Relaxed surfaces of Li6AsO5Cl (F-43m)

Miller indices refer to the conventional cell with roughly a = 8.4 Å. A slab's termination, or an adsorbate's site, needn't be the most stable one. Unless it was free, the lattice is the bulk crystal's, which may come from another functional.

A (110) slab (4 As, 4 Cl, 24 Li and 20 O atoms), relaxed in r2SCAN:
52
Lattice="5.9191 0 0 0 8.3708 0 0 0 25.7055" pbc="T T F"
O 0 3.13 7.067
Li 1.375 1.925 7.449
Li 4.544 1.925 7.449
Cl 0 0.093 8.23
Li 2.96 4.1 8.365
As 0 4.219 8.357
O 1.402 5.131 8.424
O 4.517 5.131 8.424
Li 2.96 0.172 8.545
O 2.96 2.057 8.479
O 0 3.235 9.777
Li 1.361 6.287 9.906
Li 4.558 6.287 9.906
Li 1.635 2.299 9.995
Li 4.284 2.299 9.995
O 2.96 7.389 10.013
Li 0 4.343 11.329
O 0 6.3 11.338
O 1.585 0.967 11.4
O 4.334 0.967 11.4
Cl 2.96 4.05 11.419
Li 0 8.248 11.391
As 2.96 8.361 11.396
Li 1.362 6.295 12.736
Li 4.557 6.295 12.736
O 2.96 7.382 12.768
O 0 3.197 12.938
Li 1.597 2.11 12.969
Li 4.322 2.11 12.969
Li 2.96 4.062 14.314
As 0 4.176 14.309
O 1.375 5.153 14.306
O 4.544 5.153 14.306
Cl 0 8.236 14.287
Li 2.96 0.157 14.377
O 2.96 2.114 14.367
O 0 3.204 15.693
Li 1.324 6.485 15.71
Li 4.595 6.485 15.71
Li 1.599 2.102 15.799
Li 4.321 2.102 15.799
O 2.96 7.42 15.928
Li 0 4.357 17.16
O 0 6.243 17.227
As 2.96 0.033 17.348
O 1.557 0.946 17.281
O 4.362 0.946 17.281
Li 0 8.286 17.341
Cl 2.96 4.278 17.475
Li 1.584 6.111 18.257
Li 4.335 6.111 18.257
O 2.96 7.315 18.638

A (111) slab (3 As, 3 Cl, 18 Li and 15 O atoms), relaxed in r2SCAN with the first 13 atoms held:
39
Lattice="5.9191 0 0 -2.9595 5.1261 0 0 0 26.7045" pbc="T T F"
O 2.96 0.118 11.863
O 1.582 2.504 11.863
O 4.337 2.504 11.863
As 2.96 1.709 12.425
Li 0 1.597 12.504
Li -1.576 4.327 12.504
Li 1.576 4.327 12.504
O 0 0 13.633
O 2.96 1.709 14.112
Li 1.383 0.799 14.763
Li 4.536 0.799 14.763
Cl 0 3.417 14.842
Li 2.96 3.529 14.763
O 0.065 1.81 7.215
O -1.424 4.165 7.215
O 1.36 4.277 7.215
Li 1.589 0.85 7.602
Li 4.388 0.951 7.602
Li 2.901 3.325 7.602
As 0 3.417 7.678
O 2.96 1.709 8.8
O 0 3.417 9.406
Li 3.302 0.106 9.844
Li 1.4 2.213 9.844
Li 4.176 2.807 9.844
Cl 0 0 10.44
O 1.411 0.748 16.743
O 4.566 0.848 16.743
O 2.902 3.53 16.743
Li 1.245 2.629 16.927
Li -1.305 2.733 16.927
Li 0.06 4.89 16.927
As 0 0 17.281
O 0 3.417 18.301
O 0 0 18.981
Li -0.657 1.871 19.265
Li 1.668 3.621 19.265
Li -1.01 4.76 19.265
Cl 2.96 1.709 19.963

A (331) slab (6 As, 6 Cl, 36 Li and 30 O atoms), relaxed in r2SCAN with the first 36 atoms held:
78
Lattice="5.9191 0 0 2.9595 12.9003 0 0 0 26.6058" pbc="T T F"
O 5.919 12.315 10.871
Cl 2.96 4.753 11.028
Li 5.919 4.885 10.996
Li 4.343 11.225 11.121
Li 7.495 11.225 11.121
O 2.96 8.195 11.632
O 1.582 1.627 11.764
O 4.337 1.627 11.764
Li 4.536 7.107 11.894
Li 7.303 7.107 11.894
Li 5.919 0.546 12.019
As 2.96 0.679 11.988
O 2.96 11.542 12.468
O 5.919 4.168 12.791
Cl 5.919 9.505 12.948
Li 2.96 9.638 12.917
Li 1.576 3.077 13.042
Li 4.343 3.077 13.042
O 2.96 0.047 13.552
O 4.542 6.38 13.685
O 7.296 6.38 13.685
Li 4.343 11.86 13.815
Li 7.495 11.86 13.815
Li 2.96 5.299 13.94
As 5.919 5.432 13.908
O 2.96 3.395 14.388
O 2.96 8.921 14.712
Li 2.96 1.49 14.837
Cl 5.919 1.358 14.869
Li 4.536 7.83 14.962
Li 7.303 7.83 14.962
O 5.919 4.8 15.472
O 4.337 11.132 15.605
O 7.501 11.132 15.605
Li 1.576 3.712 15.735
Li 4.343 3.712 15.735
O 5.919 2.741 7.115
Li 1.377 1.644 7.699
Li 4.542 1.644 7.699
Li 2.96 4.009 8.012
O 1.397 5 7.973
O 4.522 5 7.973
As 5.919 4.101 8.121
O 2.96 1.995 8.679
Cl 5.919 0.081 8.975
O 2.96 7.554 8.996
Li 2.96 0.156 9.15
Li 4.46 6.438 9.206
Li 7.378 6.438 9.206
O 5.919 3.46 9.732
O 4.36 9.783 9.944
O 7.478 9.783 9.944
As 2.96 8.86 10.04
Li 1.637 2.589 10.056
Li 4.282 2.589 10.056
Li 5.919 8.73 10.104
O 5.919 6.772 10.593
Li 5.919 10.029 15.499
As 2.96 10.197 15.807
O 5.919 8.118 16.332
O 2.96 0.827 16.646
Li 4.27 12.811 16.59
Li 7.568 12.811 16.59
Li 5.919 6.213 16.703
Cl 2.96 6.47 17.055
O 2.96 9.589 17.403
O 1.562 3.015 17.499
O 4.357 3.015 17.499
Li 4.448 8.374 17.472
Li 7.39 8.374 17.472
Li 5.919 2.027 17.753
As 2.96 2.138 17.776
O 5.919 0.011 18.143
Li 2.96 11.099 18.489
Cl 5.919 10.979 19.141
Li 1.586 0.121 19.189
Li 4.333 0.121 19.189
O 2.96 1.376 19.286

A (211) slab (6 As, 6 Cl, 36 Li and 30 O atoms), relaxed in r2SCAN with the first 39 atoms held:
78
Lattice="5.9191 0 0 0 14.4987 0 0 0 25.1108" pbc="T T F"
Li 1.576 2.338 10.336
Li 4.343 2.338 10.336
Li 1.383 9.744 10.447
Li 4.536 9.744 10.447
O 1.377 7.812 10.451
O 4.542 7.812 10.451
Li 2.96 0.079 11.135
O 2.96 12.644 11.128
Cl 0 0 11.246
O 0 5.563 11.246
As 0 7.249 11.246
O 0 10.874 11.246
Li 2.96 7.171 11.357
Li 1.383 12.004 12.045
Li 4.536 12.004 12.045
O 1.582 2.979 12.16
O 4.337 2.979 12.16
Li 1.576 4.912 12.156
Li 4.343 4.912 12.156
O 0 7.812 12.836
Li 0 9.744 12.844
O 2.96 0.73 12.955
As 2.96 2.416 12.955
O 2.96 6.041 12.955
Cl 2.96 9.666 12.955
Li 0 2.338 13.066
Li 1.576 7.171 13.754
Li 4.343 7.171 13.754
Li 1.383 0.079 13.865
Li 4.536 0.079 13.865
O 1.377 12.644 13.868
O 4.542 12.644 13.868
O 2.96 2.979 14.545
Li 2.96 4.912 14.552
O 0 1.208 14.663
Cl 0 4.833 14.663
O 0 10.395 14.663
As 0 12.082 14.663
Li 2.96 12.004 14.775
O 1.388 3.074 7.131
O 4.531 3.074 7.131
Li 1.3 4.897 7.271
Li 4.619 4.897 7.271
As 0 2.427 7.837
O 0 0.764 7.902
Li 2.96 2.277 7.852
O 0 5.997 8.007
Li 1.327 7.022 8.708
Li 4.592 7.022 8.708
Li 1.495 0.027 8.812
Li 4.424 0.027 8.812
O 1.567 12.64 8.795
O 4.353 12.64 8.795
Cl 2.96 5.352 9.004
O 2.96 1.261 9.542
O 0 3.005 9.47
Li 0 4.837 9.514
As 2.96 12.048 9.51
O 2.96 10.353 9.59
Li 0 12.148 9.688
Li 1.423 2.317 15.427
Li 4.496 2.317 15.427
Li 1.619 9.617 15.486
Li 4.3 9.617 15.486
O 1.596 7.734 15.56
O 4.323 7.734 15.56
Li 0 6.876 16.066
Li 0 0.073 16.166
O 0 12.692 16.248
O 2.96 5.464 16.323
Cl 2.96 0.367 16.36
As 2.96 7.119 16.445
O 2.96 10.854 16.374
Li 1.451 11.703 17.152
Li 4.468 11.703 17.152
O 2.96 7.812 17.946
Li 2.96 9.602 17.929
Cl 0 10.329 18.3
